Relaxed structures from a DFT study of N on O's site in amorphous In-Ga-Zn oxide (In:Ga:Zn = 2:2:1)

They can include metastable forms and reference structures, such as a clean host or a free molecule. Learned potentials proposed many of the starting structures, and made any amorphous part.

A periodic cell (Ga28In28NO97Zn14, charge +1), relaxed in r2SCAN:
168
Lattice="12.9176 0 0 0 12.9176 0 0 0 12.9176" pbc="T T T"
O 7.554 7.833 0.002
O 4.932 0.775 0.081
O 0.837 11.441 0.236
Ga 8.575 11.531 0.229
Ga 9.177 3.464 0.44
Ga 1.398 6.863 0.404
In 1.076 0.577 0.473
O 3.909 3.798 0.566
In 4.398 5.883 0.62
O 0.905 2.639 0.652
In 9.084 6.548 0.677
O 1.952 8.585 0.8
Ga 11.825 11.065 0.908
O 10.713 2.386 1.035
In 12.193 4 0.979
O 11.867 0.065 1.114
O 12.565 6.357 1.085
O 9.949 10.699 1.114
O 7.674 12.876 1.11
Ga 3.739 9.389 1.288
O 10.142 4.839 1.407
O 4.866 7.847 1.441
O 4.768 11.123 1.442
O 7.686 2.755 1.492
Ga 6.661 8.029 1.619
Zn 4.088 0.109 1.733
O 2.4 5.834 1.703
In 2.312 3.641 1.879
O 2.261 0.42 2.245
O 7.524 6.455 2.24
O 10.151 7.659 2.274
Zn 9.31 9.382 2.358
Zn 1.21 9.27 2.508
O 12.471 10.253 2.477
O 7.337 9.429 2.579
O 0.429 4.263 2.735
In 6.927 4.321 2.663
O 5.051 5.145 2.692
Ga 11.784 6.955 2.727
In 7.512 1.036 2.927
In 11.36 1.278 2.89
O 2.992 9.837 2.925
O 5.469 0.384 3.071
In 6.076 11.09 3.058
Zn 10.082 4.596 3.326
O 9.48 0.644 3.411
O 0.352 7.753 3.642
O 3.094 2.668 3.652
In 1.697 6.123 3.839
Ga 1.935 1.193 3.874
O 10.954 3.038 3.93
O 9.933 10.385 3.937
Zn 4.905 1.929 4.057
O 11.516 5.712 4.115
Zn 8.132 6.819 4.083
Ga 11.836 10.625 4.124
O 0.196 1.756 4.202
O 6.756 2.649 4.171
O 8.354 4.799 4.156
Ga 4.845 6.183 4.203
O 3.405 7.285 4.176
O 7.547 11.962 4.284
Ga 12.609 3.757 4.448
Ga 9.409 12.113 4.461
O 11.762 12.432 4.53
O 6.247 7.288 4.665
In 3.588 9.312 4.848
O 5.207 10.619 4.92
O 1.37 4.447 5.081
O 9.377 7.345 5.373
O 1.81 0.288 5.533
O 1.693 9.837 5.537
Zn 3.107 3.605 5.604
O 4.525 5.017 5.645
In 8.158 3.446 5.735
In 9.534 9.309 5.742
O 11.767 9.627 5.653
Ga 12.837 0.399 5.81
O 4.229 1.799 5.883
Zn 10.641 5.888 5.931
In 0.318 8.196 5.992
In 6.703 11.383 6.192
O 9.483 11.682 6.245
O 1.709 6.691 6.267
O 11.973 4.141 6.35
Ga 6.252 7.935 6.373
O 9.495 2.046 6.492
O 6.89 0.535 6.63
O 7.443 9.337 6.582
O 4.55 8.603 6.901
Ga 5.715 1.894 6.974
O 9.305 4.782 6.983
O 6.485 3.54 7.112
In 3.055 0.568 7.193
O 12.182 1.418 7.229
O 11.885 6.912 7.201
Ga 1.492 10.609 7.215
Ga 10.952 2.907 7.285
In 0.802 4.968 7.277
Ga 5.444 5.09 7.252
O 6.811 6.393 7.306
O 0.049 11.81 7.269
O 2.406 3.512 7.44
Zn 11.101 11.099 7.437
In 8.882 0.357 7.569
O 3.094 11.401 7.737
In 3.081 7.285 7.786
O 10.126 9.437 7.783
O 1.237 8.921 7.986
Ga 8.296 5.647 8.254
Ga 10.752 7.773 8.332
O 4.662 1.361 8.433
O 6.158 11.408 8.405
O 4.498 5.895 8.583
N 7.728 11.32 8.564
In 8.163 9.227 8.744
O 9.067 7.221 8.79
O 10.475 12.405 8.828
O 1.883 1.028 8.934
In 4.439 10.207 8.926
O 1.672 6.191 8.971
In 12.45 0.288 9.058
Ga 2.032 2.918 9.122
O 10.538 3.119 9.097
O 7.975 1.231 9.239
O 0.357 3.728 9.189
In 6.053 0.394 9.517
O 7.766 4.589 9.686
In 0.659 7.818 9.744
O 3.783 8.379 9.683
Zn 8.751 2.865 9.896
O 11.605 8.289 9.872
Zn 5.317 6.981 10.049
O 6.497 8.648 10.015
O 0.815 11.85 10.186
Zn 8.74 12.093 10.155
Ga 11.927 3.259 10.327
O 4.108 11.856 10.34
Ga 2.45 12.745 10.33
O 2.912 3.61 10.558
Zn 2.263 5.407 10.722
O 9.032 9.588 10.746
O 12.116 1.448 10.846
O 1.54 9.236 10.947
Ga 6.835 4.598 11.328
Ga 10.627 8.925 11.35
O 6.783 12.685 11.264
O 6.043 2.877 11.414
O 0.673 6.476 11.537
Ga 3.135 8.528 11.487
O 5.578 5.879 11.632
Ga 7.436 9.037 11.588
Ga 0.578 10.63 11.559
O 2.462 0.892 11.804
O 11.576 4.229 11.842
O 9.606 12.305 11.817
O 8.961 2.272 11.871
In 3.978 2.44 11.95
Zn 11.766 6.156 11.975
O 3.084 6.75 12.04
O 10.324 7.316 12.124
O 11.813 10.094 12.128
In 10.705 1.024 12.344
In 5.263 11.577 12.303
O 4.162 9.715 12.353
In 7.02 1.426 12.612
O 8.118 4.842 12.642
O 7.107 10.499 12.635

A periodic cell (Ga28In28NO97Zn14, charge +1), relaxed in HSE06:
168
Lattice="12.9176 0 0 0 12.9176 0 0 0 12.9176" pbc="T T T"
O 7.599 7.864 0.029
O 4.924 0.775 0.085
O 0.814 11.456 0.229
Ga 8.58 11.55 0.217
Ga 9.168 3.464 0.437
Ga 1.402 6.87 0.406
In 1.086 0.57 0.509
O 3.876 3.809 0.563
In 4.391 5.881 0.616
O 0.895 2.616 0.699
In 9.101 6.545 0.669
O 1.968 8.586 0.798
Ga 11.82 11.075 0.913
O 10.702 2.381 1.027
In 12.187 3.978 0.981
O 11.864 0.075 1.121
O 12.576 6.354 1.084
O 9.945 10.725 1.121
O 7.695 12.912 1.085
Ga 3.759 9.378 1.295
O 10.15 4.832 1.395
O 4.885 7.837 1.422
O 7.679 2.773 1.492
O 4.798 11.11 1.457
Ga 6.675 8.012 1.627
Zn 4.105 0.093 1.746
O 2.398 5.834 1.699
In 2.301 3.646 1.885
O 7.539 6.437 2.23
O 10.166 7.666 2.247
O 2.272 0.393 2.265
Zn 9.311 9.387 2.349
Zn 1.217 9.279 2.504
O 12.476 10.273 2.484
O 7.331 9.422 2.585
O 0.424 4.27 2.724
In 6.929 4.318 2.673
O 5.066 5.144 2.687
Ga 11.784 6.947 2.717
In 7.512 1.041 2.907
In 11.344 1.266 2.893
O 3.013 9.81 2.933
O 5.489 0.377 3.076
In 6.068 11.068 3.092
Zn 10.084 4.583 3.315
O 9.465 0.631 3.417
O 3.087 2.659 3.644
O 0.35 7.745 3.633
In 1.688 6.13 3.819
Ga 1.929 1.188 3.878
O 10.969 3.029 3.91
O 9.928 10.377 3.951
Zn 4.907 1.919 4.061
O 11.508 5.705 4.102
Zn 8.118 6.798 4.088
Ga 11.828 10.63 4.127
O 0.194 1.748 4.197
O 6.765 2.639 4.17
O 8.357 4.78 4.153
Ga 4.837 6.167 4.203
O 3.397 7.261 4.177
O 7.532 11.941 4.304
Ga 12.611 3.762 4.436
Ga 9.384 12.097 4.459
O 11.762 12.432 4.537
O 6.244 7.261 4.663
In 3.59 9.287 4.856
O 5.207 10.6 4.944
O 1.369 4.468 5.06
O 9.384 7.352 5.345
O 1.805 0.307 5.55
O 1.703 9.823 5.542
Zn 3.098 3.612 5.6
O 4.532 5.006 5.647
O 11.772 9.621 5.647
In 8.151 3.455 5.741
In 9.539 9.295 5.744
Ga 12.834 0.406 5.81
O 4.222 1.79 5.887
Zn 10.64 5.897 5.922
In 0.322 8.199 6.001
In 6.711 11.354 6.214
O 9.476 11.691 6.245
O 11.987 4.136 6.348
O 1.698 6.695 6.292
Ga 6.245 7.918 6.365
O 9.483 2.064 6.501
O 7.442 9.312 6.581
O 6.874 0.501 6.668
O 4.529 8.546 6.846
Ga 5.71 1.882 6.964
O 9.295 4.79 6.973
O 6.475 3.528 7.1
In 3.054 0.566 7.202
O 12.167 1.41 7.234
O 11.873 6.927 7.184
Ga 1.483 10.611 7.205
Ga 10.954 2.914 7.282
In 0.806 4.976 7.27
Ga 5.444 5.088 7.254
O 6.812 6.381 7.302
O 0.044 11.811 7.271
O 2.398 3.536 7.438
Zn 11.093 11.097 7.422
In 8.884 0.362 7.548
O 3.08 11.406 7.728
In 3.087 7.283 7.791
O 10.114 9.434 7.776
O 1.226 8.936 7.99
Ga 8.298 5.646 8.254
Ga 10.755 7.779 8.33
O 4.679 1.335 8.426
O 6.139 11.374 8.44
O 4.506 5.906 8.582
N 7.678 11.286 8.556
In 8.157 9.211 8.749
O 9.074 7.217 8.776
O 10.464 12.403 8.809
O 1.899 1.047 8.935
O 1.673 6.216 8.976
In 4.373 10.266 8.976
In 12.425 0.284 9.054
Ga 2.033 2.936 9.119
O 10.541 3.147 9.088
O 8.005 1.206 9.235
O 0.362 3.74 9.186
In 6.089 0.381 9.482
O 7.757 4.585 9.681
In 0.672 7.839 9.749
O 3.794 8.417 9.685
Zn 8.759 2.863 9.893
O 11.617 8.284 9.863
O 6.542 8.602 10.041
Zn 5.329 6.984 10.06
Zn 8.77 12.085 10.124
O 0.796 11.884 10.198
Ga 11.93 3.266 10.316
O 4.06 11.868 10.368
Ga 2.424 12.785 10.354
O 2.913 3.612 10.558
Zn 2.272 5.421 10.72
O 9.051 9.583 10.737
O 12.078 1.452 10.819
O 1.543 9.263 10.943
Ga 6.842 4.601 11.334
Ga 10.639 8.914 11.343
O 6.746 12.703 11.254
O 6.034 2.892 11.442
O 0.689 6.507 11.541
Ga 3.131 8.547 11.499
Ga 7.464 9.038 11.596
Ga 0.562 10.645 11.553
O 5.587 5.878 11.652
O 2.445 0.921 11.828
O 11.623 4.223 11.845
O 9.605 12.322 11.807
O 8.953 2.274 11.872
In 3.974 2.449 11.962
Zn 11.789 6.149 11.989
O 3.1 6.767 12.034
O 10.341 7.309 12.117
O 11.808 10.097 12.128
In 10.701 1.032 12.341
In 5.268 11.586 12.314
O 4.158 9.736 12.362
In 7.011 1.429 12.595
O 8.145 4.851 12.62
O 7.121 10.521 12.606

A periodic cell (Ga28In28NO97Zn14, net moment 1 μB), relaxed in r2SCAN:
168
Lattice="12.9176 0 0 0 12.9176 0 0 0 12.9176" pbc="T T T"
O 7.623 7.871 0.029
O 4.921 0.815 0.108
Ga 8.558 11.555 0.228
O 0.85 11.438 0.251
Ga 9.181 3.467 0.414
Ga 1.399 6.834 0.393
In 1.1 0.571 0.514
O 3.901 3.79 0.575
In 4.391 5.871 0.635
In 9.117 6.547 0.691
O 1.94 8.571 0.745
O 0.889 2.625 0.751
Ga 11.808 11.073 0.903
O 10.693 2.385 1.036
In 12.196 3.996 1.03
O 11.883 0.069 1.123
O 12.563 6.323 1.077
O 9.933 10.71 1.111
O 7.659 12.911 1.076
Ga 3.744 9.375 1.277
O 10.157 4.83 1.428
O 4.745 11.144 1.427
O 7.692 2.782 1.467
O 4.873 7.833 1.465
Ga 6.67 8.012 1.615
O 2.398 5.814 1.687
Zn 4.119 0.166 1.76
In 2.357 3.612 1.931
O 7.534 6.438 2.232
O 10.17 7.68 2.247
O 2.286 0.44 2.28
Zn 9.304 9.391 2.354
Zn 1.179 9.252 2.457
O 12.441 10.235 2.459
O 7.337 9.421 2.57
In 6.93 4.315 2.677
O 5.052 5.131 2.704
Ga 11.778 6.947 2.722
O 0.474 4.296 2.785
In 7.506 1.063 2.879
In 11.369 1.224 2.91
O 2.954 9.815 2.882
In 6.062 11.073 3.029
O 5.481 0.385 3.123
Zn 10.085 4.574 3.347
O 9.456 0.621 3.405
O 0.348 7.736 3.617
O 3.18 2.649 3.733
In 1.656 6.068 3.838
Ga 1.995 1.207 3.921
O 10.998 3.017 3.887
O 9.924 10.408 3.929
O 11.501 5.72 4.115
Zn 8.121 6.818 4.082
O 3.361 7.24 4.113
Ga 11.829 10.65 4.11
O 0.244 1.766 4.223
O 6.806 2.651 4.165
O 8.364 4.806 4.172
Ga 4.827 6.181 4.202
Zn 5.003 1.833 4.301
O 7.496 11.889 4.311
Ga 12.64 3.71 4.473
Ga 9.322 12.103 4.466
O 11.847 12.46 4.476
O 6.239 7.289 4.632
In 3.522 9.248 4.801
O 5.127 10.554 4.828
O 1.389 4.397 5.13
O 9.377 7.376 5.346
O 1.63 9.836 5.46
O 1.88 0.341 5.588
O 11.751 9.636 5.631
Zn 3.163 3.582 5.675
O 4.491 5.085 5.691
In 9.517 9.338 5.738
Ga 12.884 0.432 5.799
In 8.143 3.448 5.754
Zn 10.616 5.903 5.926
In 0.281 8.182 5.963
O 4.374 1.897 6.11
O 1.669 6.681 6.243
In 6.502 11.352 6.179
O 9.55 11.734 6.237
O 11.942 4.149 6.34
Ga 6.222 7.954 6.337
O 9.504 2.043 6.472
O 6.859 0.472 6.577
O 7.429 9.353 6.57
O 4.463 8.494 6.77
O 9.284 4.815 6.99
O 6.503 3.591 7.125
Ga 1.394 10.625 7.117
O 12.219 1.466 7.212
O 11.846 6.936 7.194
O 0.006 11.856 7.206
In 3.163 0.587 7.262
Ga 10.942 2.905 7.288
In 0.78 4.955 7.265
Ga 5.459 5.107 7.269
O 6.793 6.44 7.297
Ga 5.901 1.872 7.356
Zn 11.104 11.137 7.39
O 2.417 3.566 7.499
In 8.851 0.368 7.574
In 3.101 7.185 7.743
O 10.115 9.49 7.776
O 2.886 11.452 7.759
O 1.194 8.949 7.937
O 5.711 11.133 8.117
Ga 8.281 5.708 8.249
Ga 10.724 7.824 8.321
O 4.742 1.135 8.62
O 4.52 5.867 8.632
In 8.081 9.328 8.697
N 8.09 11.478 8.719
O 9.036 7.296 8.766
O 10.589 12.463 8.831
O 7.603 1.539 8.862
O 1.656 6.192 8.95
In 4.108 10.206 8.919
In 12.546 0.348 9.032
O 1.875 1.06 8.958
O 10.473 3.088 9.095
Ga 1.993 2.946 9.153
O 0.302 3.736 9.176
In 6.283 12.788 9.317
O 7.745 4.671 9.691
In 0.676 7.851 9.701
O 3.756 8.32 9.679
Zn 8.622 2.868 9.828
O 11.619 8.307 9.851
O 6.585 8.604 10.045
Zn 5.348 7.01 10.055
Zn 9.308 11.712 10.18
O 0.797 11.887 10.215
Ga 11.869 3.266 10.316
O 3.973 11.732 10.434
Ga 2.442 12.774 10.364
O 2.874 3.627 10.587
Zn 2.262 5.431 10.71
O 12.131 1.473 10.834
O 9.109 9.63 10.764
O 1.573 9.276 10.898
O 6.691 12.72 11.266
Ga 6.852 4.676 11.352
Ga 10.676 8.885 11.361
O 6.043 2.997 11.498
O 0.665 6.511 11.509
Ga 3.123 8.505 11.508
Ga 7.484 9.049 11.597
Ga 0.599 10.641 11.565
O 5.608 5.962 11.685
O 2.446 0.934 11.828
O 8.953 2.277 11.811
In 4.003 2.452 11.933
O 11.578 4.203 11.864
O 9.678 12.323 11.885
Zn 11.782 6.117 11.96
O 3.075 6.723 12.042
O 10.341 7.281 12.101
O 11.834 10.088 12.131
In 10.735 1.073 12.336
In 5.228 11.59 12.292
O 4.208 9.65 12.363
In 6.999 1.444 12.535
O 8.185 4.876 12.615
O 7.111 10.517 12.617

A periodic cell (Ga28In28NO97Zn14, net moment 1 μB), relaxed in HSE06:
168
Lattice="12.9176 0 0 0 12.9176 0 0 0 12.9176" pbc="T T T"
O 4.925 0.804 0.088
O 7.649 7.906 0.062
O 0.82 11.457 0.242
Ga 8.574 11.576 0.214
Ga 9.165 3.472 0.427
Ga 1.398 6.847 0.394
In 1.097 0.569 0.554
O 3.87 3.805 0.57
In 4.387 5.872 0.631
In 9.12 6.549 0.687
O 1.954 8.576 0.744
O 0.866 2.608 0.794
Ga 11.805 11.084 0.909
O 7.71 0.067 1.008
O 10.681 2.383 1.038
In 12.179 3.982 1.036
O 11.873 0.08 1.136
O 12.57 6.331 1.082
O 9.929 10.738 1.124
Ga 3.766 9.365 1.284
O 10.159 4.832 1.421
O 4.781 11.125 1.439
O 7.687 2.833 1.486
O 4.887 7.821 1.456
Ga 6.678 8.008 1.634
Zn 4.139 0.136 1.744
O 2.393 5.82 1.679
In 2.329 3.628 1.914
O 7.546 6.434 2.232
O 10.17 7.692 2.233
O 2.304 0.408 2.29
Zn 9.296 9.403 2.353
Zn 1.184 9.266 2.46
O 12.442 10.254 2.468
O 7.319 9.43 2.581
In 6.933 4.336 2.697
O 5.061 5.132 2.702
Ga 11.768 6.946 2.715
In 7.507 1.112 2.809
O 0.461 4.314 2.773
In 11.33 1.207 2.92
O 2.976 9.783 2.892
O 5.526 0.38 3.091
In 6.037 11.059 3.091
Zn 10.082 4.56 3.339
O 9.409 0.6 3.414
O 0.341 7.729 3.612
O 3.15 2.654 3.685
In 1.642 6.078 3.803
Ga 1.98 1.2 3.909
O 11.006 3.006 3.872
O 9.903 10.412 3.95
O 11.482 5.718 4.1
Zn 8.118 6.804 4.093
O 3.352 7.207 4.128
Ga 11.804 10.667 4.11
O 0.243 1.775 4.217
Zn 4.972 1.869 4.19
O 6.796 2.645 4.169
O 8.365 4.788 4.183
Ga 4.82 6.16 4.211
O 7.455 11.825 4.407
Ga 12.644 3.711 4.459
Ga 9.26 12.091 4.485
O 11.849 12.476 4.46
O 6.239 7.258 4.634
In 3.523 9.214 4.814
O 5.096 10.552 4.876
O 1.389 4.431 5.103
O 9.378 7.39 5.335
O 1.645 9.804 5.473
O 1.86 0.344 5.579
Zn 3.136 3.595 5.644
O 11.757 9.635 5.615
O 4.523 5.039 5.686
Ga 12.872 0.438 5.794
In 8.139 3.447 5.767
In 9.522 9.333 5.75
Zn 10.615 5.914 5.916
O 4.295 1.833 6.005
In 0.283 8.181 5.976
O 9.581 11.76 6.244
O 11.972 4.15 6.331
O 1.669 6.69 6.285
Ga 6.228 7.913 6.34
In 6.484 11.298 6.253
O 9.508 2.064 6.474
O 7.425 9.312 6.596
O 6.848 0.432 6.708
O 4.466 8.423 6.73
O 9.282 4.811 6.981
O 6.48 3.532 7.124
Ga 1.381 10.619 7.108
O 12.21 1.467 7.212
Ga 5.767 1.854 7.177
O 11.84 6.938 7.176
O 0.014 11.866 7.187
In 3.114 0.556 7.262
Ga 10.953 2.926 7.278
In 0.797 4.965 7.26
Ga 5.465 5.081 7.278
O 6.807 6.394 7.286
Zn 11.122 11.121 7.388
O 2.424 3.575 7.481
In 8.919 0.374 7.583
In 3.119 7.184 7.76
O 10.125 9.473 7.769
O 2.871 11.44 7.751
O 1.121 8.974 7.947
O 5.683 11.128 8.176
Ga 8.296 5.697 8.255
Ga 10.74 7.819 8.322
O 4.737 1.145 8.544
O 4.538 5.872 8.629
In 8.092 9.283 8.715
N 8.108 11.413 8.672
O 9.053 7.281 8.757
O 10.619 12.441 8.822
In 12.529 0.358 9.027
O 1.876 1.076 8.966
O 7.84 1.431 9.01
O 1.67 6.218 8.963
In 4.064 10.271 8.996
Ga 2.023 2.961 9.143
O 10.528 3.168 9.082
O 0.347 3.762 9.182
In 6.347 12.855 9.213
O 7.752 4.665 9.692
In 0.687 7.866 9.708
O 3.753 8.356 9.683
Zn 8.704 2.901 9.845
O 11.625 8.273 9.86
Zn 5.347 7.016 10.078
O 6.619 8.57 10.072
Zn 9.309 11.713 10.159
O 0.761 11.92 10.231
Ga 11.911 3.288 10.312
Ga 2.389 12.819 10.41
O 3.869 11.735 10.498
O 2.905 3.629 10.579
Zn 2.27 5.437 10.713
O 12.1 1.488 10.815
O 9.121 9.616 10.77
O 1.564 9.295 10.904
O 6.61 12.707 11.183
Ga 6.861 4.67 11.356
Ga 10.682 8.871 11.362
O 6.039 3 11.511
O 0.682 6.533 11.519
Ga 3.109 8.521 11.524
Ga 7.501 9.06 11.613
Ga 0.575 10.655 11.561
O 5.614 5.947 11.7
O 8.958 2.293 11.833
O 2.414 0.981 11.863
O 11.635 4.205 11.87
O 9.677 12.345 11.864
In 4.005 2.46 11.951
Zn 11.802 6.119 11.979
O 3.09 6.737 12.04
O 10.353 7.276 12.113
O 11.824 10.086 12.136
In 10.731 1.088 12.334
In 5.22 11.588 12.278
In 7.01 1.41 12.431
O 4.213 9.653 12.371
O 8.206 4.889 12.598
O 7.127 10.554 12.59

A periodic cell (Ga28In28NO97Zn14, charge -1), relaxed in r2SCAN:
168
Lattice="12.9176 0 0 0 12.9176 0 0 0 12.9176" pbc="T T T"
O 7.605 7.849 0.03
O 4.935 0.831 0.162
Ga 8.557 11.558 0.213
O 0.864 11.401 0.291
Ga 9.204 3.462 0.429
Ga 1.407 6.818 0.416
In 1.145 0.539 0.488
O 3.899 3.78 0.575
In 4.389 5.863 0.637
In 9.114 6.541 0.727
O 0.93 2.592 0.76
O 1.926 8.547 0.796
Ga 11.814 11.059 0.919
O 10.716 2.369 1.04
O 11.902 0.053 1.125
In 12.226 3.964 1.051
O 12.572 6.3 1.115
O 9.933 10.711 1.107
O 7.684 12.907 1.103
Ga 3.72 9.375 1.292
O 4.746 11.14 1.447
O 7.715 2.779 1.489
O 10.173 4.819 1.451
O 4.867 7.838 1.471
Ga 6.666 8.004 1.624
O 2.411 5.793 1.707
Zn 4.135 0.169 1.803
In 2.393 3.566 1.971
O 2.297 0.433 2.297
O 7.533 6.437 2.261
O 10.177 7.678 2.27
Zn 9.321 9.396 2.362
Zn 1.166 9.227 2.486
O 12.429 10.21 2.477
O 7.357 9.402 2.575
In 6.936 4.3 2.709
O 5.063 5.141 2.715
Ga 11.778 6.93 2.75
O 0.504 4.26 2.809
In 7.524 1.046 2.908
In 11.422 1.191 2.921
O 2.932 9.83 2.902
In 6.09 11.055 3.024
O 5.493 0.366 3.167
O 9.494 0.646 3.429
Zn 10.107 4.537 3.374
O 0.359 7.707 3.646
O 3.225 2.606 3.78
O 11.064 2.993 3.878
In 1.678 6.046 3.863
O 9.926 10.42 3.937
Ga 2.06 1.149 3.978
O 11.488 5.718 4.143
Zn 8.111 6.804 4.117
Ga 11.829 10.634 4.131
O 6.824 2.648 4.175
O 8.385 4.786 4.198
Ga 4.826 6.183 4.22
O 3.364 7.255 4.154
O 0.307 1.724 4.283
O 7.53 11.918 4.278
Zn 5.07 1.761 4.429
Ga 12.693 3.658 4.51
Ga 9.359 12.125 4.483
O 11.873 12.444 4.498
O 6.226 7.302 4.668
In 3.53 9.282 4.814
O 5.201 10.494 4.818
O 1.421 4.372 5.153
O 9.344 7.398 5.383
O 1.963 0.251 5.633
O 11.744 9.584 5.617
O 1.656 9.81 5.555
Zn 3.192 3.512 5.73
O 4.487 5.075 5.693
Ga 0.037 0.389 5.837
In 8.153 3.405 5.79
In 9.509 9.363 5.76
Zn 10.589 5.895 5.943
In 0.258 8.137 5.981
O 4.396 1.845 6.204
In 6.566 11.455 6.166
O 1.667 6.657 6.273
O 9.515 11.713 6.25
O 11.958 4.125 6.358
Ga 6.215 8.002 6.36
O 6.932 0.626 6.481
O 9.537 2.026 6.527
O 7.396 9.412 6.607
O 4.456 8.556 6.867
O 9.252 4.835 6.999
O 6.506 3.63 7.14
O 12.3 1.463 7.23
O 11.801 6.914 7.213
Ga 1.284 10.556 7.211
O 12.858 11.827 7.21
In 3.393 0.316 7.307
Ga 10.996 2.854 7.319
In 0.791 4.926 7.299
Ga 5.446 5.124 7.271
O 6.76 6.48 7.321
Ga 5.978 1.9 7.5
O 2.488 3.664 7.546
Zn 11.035 11.194 7.472
In 8.799 0.35 7.636
O 5.139 11.63 7.658
In 3.079 7.168 7.776
O 10.11 9.512 7.803
O 1.045 8.874 7.968
O 2.61 11.395 8.102
Ga 8.256 5.738 8.252
Ga 10.698 7.83 8.336
O 4.513 5.872 8.649
In 8.09 9.413 8.73
N 7.846 11.533 8.736
O 4.756 1.242 8.754
O 8.997 7.333 8.773
In 4.187 10.174 8.763
O 1.932 1.013 8.927
O 7.55 1.588 8.881
O 10.594 12.539 8.869
O 1.643 6.179 8.993
In 12.583 0.349 9.06
Ga 2.062 2.881 9.127
O 10.506 3.096 9.118
O 0.348 3.673 9.18
In 6.188 12.722 9.371
O 7.755 4.696 9.71
O 3.762 8.347 9.658
Zn 8.636 2.885 9.822
In 0.631 7.806 9.757
O 11.576 8.274 9.888
O 6.537 8.654 10.045
Zn 5.355 7.017 10.054
Zn 9.167 11.794 10.134
Ga 11.91 3.257 10.338
O 0.79 11.889 10.281
Ga 2.499 12.682 10.286
O 4.116 11.699 10.375
O 2.871 3.588 10.606
Zn 2.26 5.391 10.73
O 9.077 9.629 10.788
O 12.164 1.472 10.874
O 1.549 9.234 10.93
O 6.709 12.749 11.326
Ga 6.864 4.684 11.371
Ga 10.646 8.896 11.386
O 6.05 3.017 11.542
Ga 3.145 8.513 11.473
O 0.662 6.467 11.551
Ga 7.456 9.047 11.608
Ga 0.604 10.621 11.597
O 5.616 5.974 11.691
O 2.516 0.821 11.798
O 8.97 2.284 11.821
In 4.01 2.419 11.933
O 11.608 4.197 11.886
O 9.668 12.312 11.856
Zn 11.769 6.113 12.018
O 3.079 6.733 12.039
O 10.343 7.293 12.154
O 11.834 10.072 12.154
In 10.736 1.053 12.335
In 5.238 11.601 12.318
O 4.158 9.676 12.385
In 7.011 1.463 12.571
O 8.2 4.876 12.636
O 7.101 10.504 12.65
